Relaxed structures: amorphous Hf58Si30Al12 oxynitride with 43% N

A learned potential made each cell by melting and quenching, and DFT then relaxed it at 0 K.

A cell of the glass, with its volume free (Al5Hf22N27O35Si12), relaxed in r2SCAN+rVV10:
101
Lattice="10.7214 0 0 0 10.7214 0 0 0 10.7214" pbc="T T T"
O 1.403 3.767 0.14
N 9.65 6.311 0.271
O 1.78 6.176 0.487
N 8.164 0.403 0.575
Hf 4.397 0.725 0.622
O 7.704 3.491 0.598
O 7.635 8.17 0.637
O 10.428 9.637 0.62
O 2.379 0.066 0.783
Hf 0.611 7.796 0.856
Hf 1.421 2.062 1.239
N 3.507 2.502 1.308
Hf 3.068 4.692 1.343
N 5.006 7.479 1.32
Hf 8.732 9.552 1.746
Hf 7.895 2.054 1.806
O 10.122 2.184 1.938
Si 6.61 7.659 1.877
Si 9.052 6.2 1.961
N 5.868 1.432 2.278
Si 2.391 10.095 2.27
N 7.378 6.215 2.377
N 1.833 8.502 2.442
N 9.861 7.673 2.454
Si 4.608 2.598 2.642
N 4.044 10.016 2.581
N 4.82 4.241 2.785
O 9.76 5.027 2.807
O 1.283 0.468 2.934
N 1.589 3.651 2.877
N 6.888 9.049 2.931
O 2.816 6.053 3.031
Hf 3.843 7.822 3.05
Al 5.693 10.519 3.224
Hf 10.417 3.329 3.537
Al 6.188 5.26 3.469
O 9.412 10.334 3.488
O 8.295 2.914 3.708
O 3.724 1.815 3.847
Hf 0.436 7.735 4.019
Si 0.131 0.124 4.117
Al 2.239 4.811 4.148
O 5.248 6.643 4.167
O 10.534 1.543 4.835
O 0.965 5.913 4.895
Hf 7.867 8.938 4.927
O 6.254 10.72 4.894
N 0.83 9.584 4.988
N 6.745 4.573 5.107
N 3.832 8.414 5.188
Si 7.945 3.428 5.264
Si 3.438 2.072 5.383
N 9.543 7.672 5.378
N 2.869 3.729 5.641
Si 5.07 7.327 5.706
O 4.969 2.083 6.014
N 9.454 4.052 6.033
O 6.518 8.02 5.993
Hf 2.494 9.525 6.142
O 2.691 0.894 6.215
Si 6.298 1.027 6.166
N 7.619 2.053 6.168
Hf 5.17 4.251 6.316
Hf 10.191 6.005 6.331
N 8.737 10.132 6.29
Hf 9.487 1.195 6.796
N 4.72 6.153 6.908
Si 1.925 3.722 7.125
O 1.557 7.954 7.172
N 0.673 2.478 7.272
Hf 9.951 8.925 7.343
O 6.041 0.219 7.535
Si 10.292 3.729 7.631
N 0.893 4.998 7.672
O 9.509 6.936 8.038
N 0.147 10.623 7.997
O 2.989 3.141 8.176
N 5.72 3.817 8.185
O 2.751 9.825 8.256
Hf 1.894 1.104 8.442
N 8.502 1.429 8.728
Si 2.232 8.299 8.668
Hf 5.231 5.807 8.913
O 8.614 9.266 9.024
N 9.536 4.024 9.066
Hf 6.922 0.153 9.304
Al 4.444 2.939 9.307
O 6.146 7.626 9.274
Hf 7.553 3.359 9.363
O 7.216 5.445 9.403
O 3.552 7.596 9.355
O 3.566 1.351 9.578
Hf 8.192 7.175 9.607
O 0.928 8.132 9.581
Hf 9.861 0.243 9.845
Hf 0.364 5.156 9.918
O 5.93 1.865 9.998
O 0.731 1.431 10.092
O 4.182 4.574 10.231
Al 4.911 8.262 10.368
O 5.362 9.938 10.384

A cell of the glass, with its volume free (Al4Hf23N26O35Si11), relaxed in r2SCAN+rVV10:
99
Lattice="10.5484 0 0 0 10.5484 0 0 0 10.5484" pbc="T T T"
N 4.212 1.713 0.011
Hf 9.356 4.677 0.213
Si 4.643 3.427 0.282
N 0.647 5.716 0.436
O 7.212 8.974 0.351
O 2.83 7.513 0.53
O 3.616 4.644 0.61
N 7.952 6.029 1.022
O 10.08 7.932 1.075
O 5.308 6.896 1.163
O 6.433 0.909 1.418
N 1.394 2.346 1.427
N 4.623 9.555 1.397
Si 4.084 7.922 1.507
Hf 2.818 0.836 1.571
O 5.717 3.677 1.562
Hf 10.301 9.897 1.571
Hf 7.626 2.658 1.787
O 9.578 3.585 1.911
Al 8.614 7.479 2.128
N 9.353 1.092 2.21
Hf 1.218 6.759 2.188
N 1.645 9.847 2.279
Si 5.48 0.08 2.533
Si 0.016 2.339 2.453
Hf 6.127 5.558 2.597
O 3.326 7.527 2.886
O 7.043 7.397 3.047
O 9.118 9.052 3.073
N 4.174 0.984 3.156
O 1.523 5.156 3.173
O 9.755 6.512 3.236
N 7.688 4.6 3.449
O 6.541 9.936 3.552
O 7.237 1.946 3.698
Hf 8.442 0.335 4.009
Hf 2.636 9.164 4.035
N 0.413 2.366 4.078
Si 8.787 5.611 4.253
O 5.333 6.168 4.431
N 1.303 7.813 4.657
Hf 0.937 4.265 4.834
Hf 6.397 8.172 4.845
N 5.454 3.471 4.981
O 4.524 8.915 5.048
O 10.284 10.283 4.998
Hf 4.194 1.923 5.052
Hf 7.586 3.328 5.222
O 8.289 6.996 5.159
Hf 9.962 8.316 5.163
O 2.672 3.133 5.303
N 2.548 0.179 5.464
N 9.464 4.68 5.494
Si 5.381 5.009 5.631
O 8.697 1.608 5.7
O 7.831 9.557 5.707
Hf 0.81 1.261 5.752
O 6.975 5.102 6.13
O 5.573 0.659 6.162
O 1.851 5.386 6.262
Al 1.616 7.103 6.427
O 0.717 3.091 6.794
Hf 3.926 10.036 6.75
O 6.322 7.418 6.861
Hf 7.366 0.676 7.001
N 4.46 5.279 7.031
N 10.344 7.38 6.997
O 2.907 8.218 7.06
Hf 8.418 6.296 7.212
Hf 2.804 3.841 7.37
N 3.459 1.779 7.485
N 7.544 2.827 7.613
O 10.237 0.89 7.698
Si 5.511 6.321 7.838
Hf 9.653 3.001 7.96
O 9.545 5.043 8.585
N 6.87 5.532 8.66
O 2.038 6.364 8.802
N 7.16 10.427 8.825
N 4.036 10.089 8.942
Si 6.885 3.774 8.962
N 8.505 7.78 9.012
Al 0.403 10.521 9.028
Si 3.333 1.178 9.068
O 4.943 7.244 9.078
Hf 2.983 8.192 9.109
N 1.084 8.873 9.184
N 2.132 3.613 9.281
O 5.293 3.633 9.34
Hf 0.057 7.201 9.264
Si 8.214 9.358 9.601
N 1.772 0.939 9.806
O 10.26 2.765 9.868
O 9.531 10.229 10.148
Al 2.24 5.203 10.184
Hf 6.841 6.979 10.222
Si 1.285 2.526 10.256
Hf 5.644 10.52 10.262
N 7.766 3.328 10.352

A cell of the glass, with its volume free (Al5Hf22N27O35Si12), relaxed in r2SCAN+rVV10:
101
Lattice="10.7557 0 0 0 10.7557 0 0 0 10.7557" pbc="T T T"
N 4.895 10.273 0.124
N 7.346 9.018 0.218
Si 3.52 0.49 0.255
Si 7.377 1.981 0.306
N 3.017 4.142 0.28
Hf 3.172 6.245 0.335
Si 10.268 3.446 0.57
O 1.98 10.623 0.594
Al 4.59 3.099 0.738
N 8.641 3.066 0.869
Hf 9.339 9.448 0.876
Si 0.795 0.902 1.031
Hf 0.202 6.585 1.031
O 5.032 7.014 1.214
O 3.741 1.632 1.472
O 10.039 0.57 1.589
Hf 7.579 4.823 1.605
Hf 6.332 9.987 1.681
N 6.96 1.229 1.822
Al 1.992 4.152 1.91
O 9.261 5.876 1.951
N 0.209 3.696 2.107
N 1.952 6.059 2.093
N 10.449 8.232 2.05
N 5.601 3.818 2.178
O 1.245 1.461 2.542
N 8.245 9.494 2.805
Si 5.446 7.123 2.871
Hf 9.889 2.295 3.092
N 7.036 6.428 3.124
N 5.41 8.803 3.107
Hf 8.973 7.534 3.307
Hf 6.511 2.162 3.539
N 3.026 3.816 3.512
Si 4.673 4.431 3.504
O 2.944 10.271 3.538
O 8.184 3.425 3.636
Hf 2.862 1.638 3.684
N 4.374 6.111 3.724
Al 2.559 5.831 3.831
O 4.799 1.28 4.128
Si 8.529 10.241 4.319
O 9.682 0.685 4.536
O 7.083 0.319 4.574
Hf 5.121 10.016 4.606
O 5.739 3.913 4.699
O 9.384 6.03 4.671
Hf 7.416 5.133 4.796
O 0.024 2.997 4.94
Si 2.242 9.958 4.98
O 0.949 8.993 5.137
O 1.58 5.938 5.319
N 8.982 8.899 5.373
N 2.188 0.814 5.612
O 3.538 9.178 5.623
Hf 10.543 4.81 5.755
O 6.016 8.927 5.995
O 6.973 6.388 6.275
Si 10.494 8.937 6.3
Hf 0.194 1.362 6.387
N 8.475 4.301 6.454
O 4.058 6.642 6.923
Hf 7.566 8.328 7.054
Hf 1.912 6.576 7.326
N 10.717 10.276 7.334
N 10.638 7.572 7.396
O 4.361 2.653 7.515
Hf 4.341 8.652 7.454
Hf 3.228 1.187 7.636
Si 7.434 5.332 7.606
O 7.08 2.227 7.685
O 1.516 2.306 7.75
Si 8.477 3.036 7.69
N 0.501 4.957 7.691
N 9.697 1.965 7.871
O 4.807 10.652 7.873
N 5.904 4.786 8.051
Si 4.486 5.609 8.129
N 2.435 8.556 8.05
O 8.077 10.005 8.069
O 3.005 4.906 8.263
O 8.046 6.711 8.36
Al 5.765 3.003 8.507
N 6.062 8.424 8.577
Al 9.387 0.32 8.667
O 8.406 4.335 8.787
Hf 9.902 5.968 8.931
Hf 0.682 8.749 9.054
Hf 1.558 3.739 9.183
Hf 6.34 10.362 9.28
O 4.531 6.494 9.53
O 3.141 1.328 9.651
O 8.002 0.84 10.029
N 1.581 6.951 10.043
O 10.383 10.295 9.992
O 9.876 7.657 10.204
N 5.939 2.596 10.307
N 10.742 4.692 10.327
Hf 6.336 7.341 10.303
O 0.55 2.183 10.712
O 7.323 5.729 10.721

A cell of the glass, with its volume free (Al5Hf23N27O37Si12), relaxed in r2SCAN+rVV10:
104
Lattice="10.7901 0 0 0 10.7901 0 0 0 10.7901" pbc="T T T"
Si 0.342 3.784 0.046
Hf 5.706 1.379 0.177
O 6.295 3.274 0.175
N 0.129 5.478 0.164
O 1.862 3.063 0.253
O 2.026 9.389 0.352
N 7.086 8.275 0.459
Hf 8.473 9.8 0.669
O 9.779 8.032 0.943
O 6.593 5.547 1.046
Hf 0.956 7.212 0.971
N 3.962 4.674 1.162
O 7.209 0.589 1.27
N 10.08 3.215 1.271
O 10.233 0.26 1.388
Hf 9.024 5.194 1.449
Si 6.659 7.133 1.577
N 4.356 1.951 1.785
Al 2.62 2.758 1.85
Hf 1.352 10.327 2.021
Si 10.376 1.772 2.177
Hf 5.822 3.867 2.156
O 5.266 7.577 2.233
N 1.283 1.587 2.644
Si 3.323 5.259 2.606
N 2.178 6.509 2.574
O 7.926 6.791 2.579
N 0.594 8.619 2.736
O 7.991 9.391 2.674
O 7.822 4.191 2.78
O 10.273 5.928 2.957
Si 4.897 1.269 3.242
Hf 9.416 8.071 3.152
N 2.302 4.023 3.286
O 5.351 10.441 3.269
N 9.266 1.7 3.484
Al 5.115 8.669 3.546
O 2.76 9.862 3.511
Hf 7.724 0.354 3.624
N 6.316 2.179 3.598
O 4.751 5.167 3.56
Al 0.899 5.246 3.829
Hf 1.944 7.948 4.124
Hf 8.765 3.407 4.331
O 9.623 9.915 4.377
O 3.887 7.725 4.488
N 3.848 1.613 4.561
Hf 1.938 2.524 4.741
O 10.773 3.859 4.827
N 6.247 8.307 4.988
Al 3.125 10.778 4.976
O 1.277 6.322 5.234
O 9.386 7.632 5.289
Hf 4.936 6.161 5.418
O 1.541 0.617 5.466
N 6.923 0.262 5.584
Hf 5.808 2.266 5.733
Si 10.117 9.115 5.681
Si 5.919 9.701 5.923
N 7.609 3.167 5.97
N 1.002 8.842 6.004
O 4.731 4.055 6.129
O 4.265 10.052 6.124
N 6.788 5.8 6.194
Hf 7.641 7.544 6.375
N 2.165 3.479 6.611
Hf 0.152 3.959 6.995
N 3.496 6.19 6.959
O 10.617 1.845 7.081
Si 7.554 4.495 7.065
N 9.498 9.813 7.108
Si 3.468 4.456 7.154
N 9.174 4.958 7.326
Hf 1.712 7.22 7.288
Hf 1.02 10.666 7.298
O 5.629 1.327 7.538
N 6.314 9.23 7.496
O 2.727 0.907 7.719
Hf 7.549 0.285 7.883
O 0.796 5.635 7.975
O 2.329 9.171 8.344
Hf 4.422 10.678 8.327
O 6.738 4.146 8.401
N 8.253 7.428 8.392
Si 9.336 8.795 8.505
Si 10.207 1.803 8.715
O 8.62 1.716 8.822
N 3.591 4.035 8.817
O 10.739 7.958 8.771
Hf 9.766 6.021 8.984
Hf 2.43 2.418 9.063
O 0.4 0.567 9.162
N 0.211 3.248 9.179
Hf 6.469 8.277 9.392
N 8.433 9.831 9.446
O 6.162 0.03 9.535
O 5.628 6.307 9.626
O 4.389 9.013 9.714
O 3.871 1.192 9.913
Si 2.8 8.656 9.876
Al 6.741 4.81 10.007
Hf 3.824 5.577 10.127
N 2.41 7.05 10.113
O 8.448 5.176 10.263

A cell of the glass, with its volume free (Al4Hf23N26O35Si11), relaxed in r2SCAN+rVV10:
99
Lattice="10.7531 0 0 0 10.7531 0 0 0 10.7531" pbc="T T T"
Si 6.137 1.198 0.135
O 3.767 4.136 0.313
Si 1.755 6.59 0.287
O 6.021 10.321 0.401
Al 7.629 9.603 0.698
O 6.188 4.8 0.892
Hf 2.129 0.454 1.122
N 1.094 5.366 1.21
O 2.505 7.768 1.17
Hf 9.87 4.777 1.34
Hf 4.643 8.958 1.323
N 0.669 9.768 1.278
Hf 9.265 1.625 1.442
O 5.793 2.12 1.433
O 7.137 8.077 1.361
Hf 2.116 3.604 1.527
O 4.672 6.848 1.673
Si 6.558 3.516 1.835
O 8.174 3.288 1.852
O 8.24 10.681 1.912
N 0.033 3.019 2.049
O 8.769 6.113 2.22
Si 1.716 8.771 2.183
N 3.01 9.824 2.534
Si 7.901 7.394 2.639
N 2.253 1.774 2.78
O 5.578 9.807 2.901
O 3.063 4.78 3.021
Hf 4.991 5.546 3.191
O 6.016 3.881 3.311
O 9.842 0.886 3.432
O 1.242 7.797 3.383
N 8.892 8.475 3.426
O 6.682 6.773 3.621
Al 8.682 10.279 3.612
Hf 0.42 2.25 4.014
Hf 2.945 0.358 4.184
Al 10.394 7.864 4.189
Si 5.859 10.229 4.42
Hf 2.017 5.75 4.458
O 10.726 6.13 4.525
N 7.41 10.731 4.839
N 4.264 6.257 4.949
N 4.755 0.63 5.132
N 1.21 4.022 5.209
O 2.537 9.357 5.222
O 5.526 8.796 5.256
N 1.439 1.057 5.484
O 9.717 2.758 5.73
Hf 6.648 6.958 5.683
N 10.505 8.89 5.674
O 4.006 3.286 5.817
O 8.553 6.388 5.812
Hf 9.996 4.909 5.957
O 6.323 4.861 6.236
Hf 3.813 8.101 6.159
Si 4.718 1.873 6.334
O 2.441 6.457 6.521
Hf 1.944 2.74 6.7
Hf 1.168 9.929 6.673
Hf 7.161 0.166 6.829
N 6.311 2.117 6.906
Hf 4.288 5.159 6.856
O 7.591 8.684 6.888
Hf 9.479 7.861 7.12
Si 9.483 2.443 7.36
Si 6.75 3.7 7.369
N 5.297 7.038 7.403
N 3.537 1.49 7.607
N 10.537 5.957 7.626
N 8.45 3.862 7.679
N 8.815 0.914 7.803
N 2.839 8.885 7.804
O 2.838 4.159 7.98
N 0.317 2.532 8.055
O 5.688 10.03 8.093
N 0.198 8.726 8.197
Hf 1.569 7.11 8.335
O 5.486 4.185 8.491
Hf 6.533 8.123 8.632
Al 9.104 5.316 8.743
O 8.036 6.751 8.7
Hf 3.773 10.48 8.751
O 1.424 0.132 8.934
Si 0.788 1.623 9.429
Hf 3.738 3.011 9.392
Si 8.708 0.614 9.508
O 4.955 1.457 9.808
N 2.873 6.327 9.784
N 8.547 9.629 9.834
Hf 10.671 9.439 10.057
O 5.297 7.898 10.19
N 10.228 0.978 10.332
O 9.463 4.626 10.252
O 0.533 7.43 10.303
N 7.708 1.543 10.462
N 2.036 2.214 10.469
Hf 4.793 5.951 10.631
O 3.485 10.147 10.735

A cell of the glass, with its volume free (Al5Hf22N27O35Si12), relaxed in r2SCAN+rVV10:
101
Lattice="10.8227 0 0 0 10.8227 0 0 0 10.8227" pbc="T T T"
Hf 4.418 1.296 0.024
O 5.455 3.13 0.071
Hf 3.078 6.854 0.237
O 5.439 8.347 0.244
N 6.518 0.704 0.372
N 1.986 5.165 0.399
O 8.649 3.274 0.514
Si 10.383 2.894 0.738
Si 2.946 10.013 0.812
Hf 8.986 0.012 0.856
N 2.147 8.567 0.998
O 3.163 2.477 1.217
Si 0.456 8.736 1.208
Al 6.131 9.749 1.205
Hf 4.12 4.309 1.295
O 10.639 7.155 1.277
N 10.375 1.372 1.391
Hf 5.985 6.661 1.395
N 7.968 9.006 1.432
O 4.439 10.415 1.448
O 2.024 0.309 1.512
Hf 7.026 2.651 1.649
Al 0.661 5.585 1.844
N 0.19 3.781 2.082
N 4.021 6.425 2.088
N 6.012 4.452 2.284
Al 1.843 2.896 2.425
O 8.076 1.19 2.493
N 0.302 9.71 2.73
N 7.591 6.547 2.803
Si 7.823 8.22 2.921
Si 1.577 0.104 3.032
O 2.937 4.13 3.047
O 6.122 8.68 2.983
Hf 9.782 2.143 3.294
Si 7.248 5.008 3.332
O 1.232 6.274 3.338
N 8.339 3.714 3.436
O 1.159 1.617 3.53
O 5.168 1.812 3.53
Hf 3.084 6.065 3.822
O 2.986 10.681 3.871
Si 10.161 9.646 4.141
N 8.841 8.599 4.212
O 9.525 0.321 4.416
Si 4.314 0.67 4.411
Al 5.504 8.697 4.651
O 4.236 7.505 4.926
O 6.698 5.017 4.981
O 4.24 4.922 5.101
Hf 5.363 3.197 5.154
N 5.368 10.407 5.186
O 10.137 2.755 5.282
O 0.513 9.46 5.268
O 3.857 1.817 5.56
Hf 8.526 4.025 5.637
O 6.683 7.797 5.723
Al 8.476 7.683 5.774
N 7.158 2.49 5.942
O 9.026 5.999 5.859
Hf 8.18 0.761 6.034
Hf 5.288 6.265 6.219
Si 0.439 8.669 6.681
N 1.385 7.27 6.758
Si 10.548 2.437 6.919
O 1.334 2.429 7.099
N 9.642 8.307 7.058
O 4.769 3.501 7.191
O 3.256 0.148 7.345
N 9.723 1.007 7.286
Hf 5.291 10.484 7.256
N 9.744 3.914 7.444
Hf 10.428 6.056 7.47
Hf 3.207 2.167 7.553
O 3.842 5.967 7.569
N 7.286 10.789 7.695
Si 2.336 6.437 7.888
O 6.346 5.918 8.005
O 0.793 9.669 7.967
N 4.811 8.75 8.067
N 1.367 5.176 8.361
Hf 2.763 9.461 8.571
Hf 9.487 9.955 8.604
O 5.04 1.345 8.786
O 7.182 3.402 8.955
Hf 5.325 4.376 8.996
Hf 7.109 1.36 9.204
O 2.535 7.5 9.173
Hf 6.207 7.661 9.228
N 9.601 6.086 9.291
N 7.96 8.656 9.287
O 3.032 3.305 9.367
Hf 9.084 4.174 9.394
Si 1.597 4.234 9.749
O 8.911 0.742 9.829
N 0.13 3.381 10.056
N 3.138 10.646 10.082
N 4.763 5.722 10.47
O 7.296 6.407 10.699
Hf 8.984 7.548 10.659
N 10.315 9.359 10.722
